Relaxed structures: Im-3m Li(100) on Cmcm YGe(111)

8 cells of Li(100) on 3 of YGe(111), with [010] along [11-2]; the film is strained by +0.7% and −0.6% in the plane and +0.1% along its normal. The learned potential PET-MAD placed the film on the substrate, for up to three pairs of terminations. DFT then relaxed up to 6 Å on each side of the interface, with the rest of the substrate held and the rest of the film rigid, and the same atoms of each slab alone.

The interface (Ge30Li56Y30), relaxed in r2SCAN+rVV10:
116
Lattice="-4.1656 5.595 0 -13.098 -5.595 0 0 0 38.4" pbc="T T F"
Ge -12.588 0.444 7.07
Ge -6.834 0.444 7.07
Ge -1.079 0.444 7.07
Y -12.801 -2.452 7.319
Y -7.046 -2.452 7.319
Y -5.457 3.143 7.319
Ge -9.911 -3.181 7.883
Y -15.513 -0.184 7.885
Y -9.759 -0.184 7.885
Y -4.004 -0.183 7.885
Ge -8.322 2.414 7.883
Ge -2.568 2.414 7.883
Ge -14.063 -2.262 9.923
Ge -8.308 -2.262 9.923
Ge -6.72 3.333 9.923
Y -12.708 0.382 10.053
Y -6.954 0.382 10.053
Y -1.199 0.382 10.053
Y -11.296 -3.036 10.66
Y -9.707 2.559 10.66
Y -3.952 2.559 10.66
Ge -15.714 -0.385 10.81
Ge -9.959 -0.385 10.81
Ge -4.205 -0.385 10.81
Ge -14.04 0.515 12.691
Ge -8.286 0.515 12.691
Ge -2.531 0.515 12.691
Y -14.301 -2.434 12.841
Y -8.547 -2.434 12.841
Y -6.958 3.161 12.841
Y -17.048 -0.265 13.466
Y -11.293 -0.265 13.466
Y -5.539 -0.265 13.466
Ge -11.554 -3.214 13.616
Ge -9.965 2.381 13.616
Ge -4.211 2.381 13.616
Ge -9.896 -2.297 15.488
Ge -8.3 3.297 15.473
Ge -2.539 3.301 15.494
Y -8.556 0.346 15.629
Y -2.793 0.355 15.634
Y -14.31 0.351 15.653
Y -12.891 -3.074 16.3
Y -11.306 2.517 16.276
Y -5.551 2.523 16.273
Ge -11.572 -0.432 16.405
Ge -5.816 -0.439 16.377
Ge -4.225 5.165 16.403
Ge -15.631 0.473 18.333
Ge -9.872 0.474 18.283
Ge -4.131 0.482 18.265
Y -10.086 -2.487 18.421
Y -8.514 3.119 18.387
Y -2.779 3.107 18.42
Y -7.081 -0.251 18.997
Y -1.332 -0.23 19.034
Y -12.829 -0.254 19.056
Ge -12.954 -3.187 19.309
Ge -11.394 2.415 19.279
Ge -5.72 2.394 19.253
Li -10.157 0.434 20.789
Li -4.133 0.607 20.79
Li -15.829 0.329 20.901
Li -14.458 -2.876 21.316
Li -7.431 1.968 21.276
Li -8.684 -3.293 21.378
Li -5.952 -2.052 21.386
Li -4.86 3.314 21.467
Li -11.569 -2.478 21.706
Li -8.314 -0.685 22.713
Li -13.343 -0.189 22.696
Li -1.125 0.401 22.721
Li -3.56 -1.392 22.909
Li -5.65 0.968 23.113
Li -10.567 1.614 23.254
Li -2.957 3.716 23.264
Li -11.592 -4.876 24.201
Li -10.932 -0.877 24.314
Li -8.936 -3.221 24.422
Li -13.583 -2.61 24.494
Li -3.256 1.041 24.55
Li -8.078 1.691 24.52
Li -6.096 -1.336 24.562
Li -5.464 3.675 24.603
Li -11.243 -2.921 26.242
Li -3.653 -1.522 26.242
Li -8.489 -0.823 26.242
Li -13.326 -0.123 26.242
Li -0.899 0.576 26.242
Li -5.736 1.275 26.242
Li -10.572 1.975 26.242
Li -2.982 3.373 26.242
Li -8.827 -3.268 27.927
Li -13.664 -2.568 27.927
Li -6.074 -1.17 27.927
Li -10.91 -0.47 27.927
Li -15.747 0.229 27.927
Li -3.32 0.928 27.927
Li -8.156 1.628 27.927
Li -5.403 3.726 27.927
Li -11.246 -2.913 29.604
Li -3.656 -1.514 29.604
Li -8.493 -0.815 29.604
Li -13.329 -0.115 29.604
Li -0.902 0.584 29.604
Li -5.739 1.283 29.604
Li -10.576 1.983 29.604
Li -2.985 3.381 29.604
Li -8.832 -3.261 31.454
Li -13.669 -2.562 31.454
Li -6.078 -1.163 31.454
Li -10.915 -0.463 31.454
Li -15.751 0.236 31.454
Li -3.324 0.935 31.454
Li -8.161 1.635 31.454
Li -5.407 3.733 31.454

The strained slab of Im-3m Li(100) alone (Li56), relaxed in r2SCAN+rVV10:
56
Lattice="-4.1656 5.595 0 -13.098 -5.595 0 0 0 24" pbc="T T F"
Li -8.862 -3.245 6.786
Li -13.698 -2.546 6.786
Li -6.108 -1.147 6.786
Li -10.944 -0.448 6.786
Li -15.781 0.251 6.786
Li -3.354 0.951 6.786
Li -8.191 1.65 6.786
Li -5.437 3.748 6.786
Li -11.277 -2.898 8.637
Li -3.686 -1.499 8.637
Li -8.523 -0.8 8.637
Li -13.359 -0.1 8.637
Li -0.932 0.599 8.637
Li -5.769 1.299 8.637
Li -10.606 1.998 8.637
Li -3.015 3.397 8.637
Li -8.857 -3.252 10.315
Li -13.693 -2.553 10.315
Li -6.103 -1.154 10.315
Li -10.939 -0.454 10.315
Li -15.776 0.245 10.315
Li -3.349 0.944 10.315
Li -8.186 1.644 10.315
Li -5.432 3.742 10.315
Li -11.273 -2.905 12.001
Li -3.683 -1.506 12.001
Li -8.519 -0.807 12.001
Li -13.356 -0.108 12.001
Li -0.929 0.592 12.001
Li -5.766 1.291 12.001
Li -10.602 1.99 12.001
Li -3.012 3.389 12.001
Li -8.857 -3.252 13.687
Li -13.694 -2.553 13.687
Li -6.104 -1.154 13.687
Li -10.94 -0.454 13.687
Li -15.777 0.245 13.687
Li -3.35 0.944 13.687
Li -8.186 1.644 13.687
Li -5.433 3.742 13.687
Li -11.277 -2.897 15.363
Li -3.686 -1.498 15.363
Li -8.523 -0.799 15.363
Li -13.359 -0.099 15.363
Li -0.932 0.6 15.363
Li -5.769 1.299 15.363
Li -10.606 1.999 15.363
Li -3.015 3.397 15.363
Li -8.862 -3.245 17.214
Li -13.698 -2.546 17.214
Li -6.108 -1.147 17.214
Li -10.945 -0.448 17.214
Li -15.781 0.252 17.214
Li -3.354 0.951 17.214
Li -8.191 1.65 17.214
Li -5.437 3.749 17.214
